Crystal record: RhNiSi3Ge (P21/m)

RhNiSi3Ge was built from RhNiSi4 (R-3m; itself a constructed crystal) by replacing 25% of the Si by Ge in an ordered pattern, then rearranging the Ge and Si atoms into a pattern of space group P21/m.

Method
The geometry is from r2SCAN (VASP, 500 eV cutoff) under symmetry constraints. Single-point runs followed with the hybrid HSE06 (VASP). Values from PBEsol (GPAW) and the machine-learned potential PET-OMat-S follow a separate relaxation.

Computing times, on virtual CPUs of a shared Intel Xeon server
Method | k-points | One run
r2SCAN (VASP) | 8×5×5 | not given
r2SCAN (GPAW) | 8×5×5 | 6.1 min on 8 CPUs
PBEsol (GPAW) | 8×5×5 | 2.7 min on 8 CPUs
HSE06 (VASP) | 8×6×6 | not given
PET-OMat-S | n/a | under 1 s on 1 CPU
PBEsol+DMFT (w2dynamics) | 8×6×6 | not given
One run is the wall time to compute the 12-atom cell from scratch, at fixed geometry with those k-points, plus any analysis of its bands, orbitals and charges, which differs between methods. HSE06 (VASP) takes its exact exchange from every second k-point along each axis. DMFT's k-points and times are for primitive cells, which can have fewer atoms, and one run covers its bands and all the iterations of its loop.

The properties listed below are for a state with no moment on Ni. HSE06 tends to make a metal's bands too wide and its moments too large, so a GGA is often nearer to measurement. The density of states is a broadened average over interpolated bands, and can be 20% or more from the value at the Fermi level itself. The k-mesh alone can make changes of about 3% in the density of states, so its trend here is hardly resolved. A review of the runs doubts the density of states, as the average over energy may be far from the value at the Fermi level itself, and can even change the other way.

Structure
The crystal is monoclinic, P21/m (No. 11), with a = 6.801 Å, b = 3.932 Å, c = 6.892 Å, β = 109.2°. Its sites are Ge 2e (0.367, 1/4, 0.864); Si 2e (0.126, 1/4, 0.141), 2e (0.121, 3/4, 0.623), 2e (0.624, 1/4, 0.611); Ni 2e (0.248, 1/4, 0.498); Rh 2e (0.243, 3/4, 0.017).

Stability
At 0 K, PET-OMat-S finds no imaginary vibration in a supercell of 48 atoms.

Properties
Property | Method and value
Formation energy (eV/atom) | r2SCAN gives −0.352, PBEsol gives −0.431, PET-OMat-S gives −0.359
Volume per atom (Å³) | r2SCAN gives 14.50, PBEsol gives 14.54, PET-OMat-S gives 14.91
Bulk modulus (GPa) | PET-OMat-S gives 139
Density of states within 0.4 eV of E_F (states/eV per atom) | r2SCAN gives 0.23, HSE06 gives 0.17, PBEsol gives 0.27

It has no band gap in r2SCAN. It has none in HSE06 either. Dynamical mean-field theory (PBEsol+DMFT in w2dynamics; U = 8.5 eV and J = 0.93 eV on Ni d; U = 4.5 eV and J = 0.67 eV on Rh d) describes the paramagnet at 600 K. Such results depend on U and J. The paramagnet is a Fermi liquid. It has a mass enhancement of 1.0 and no large unscreened d moment.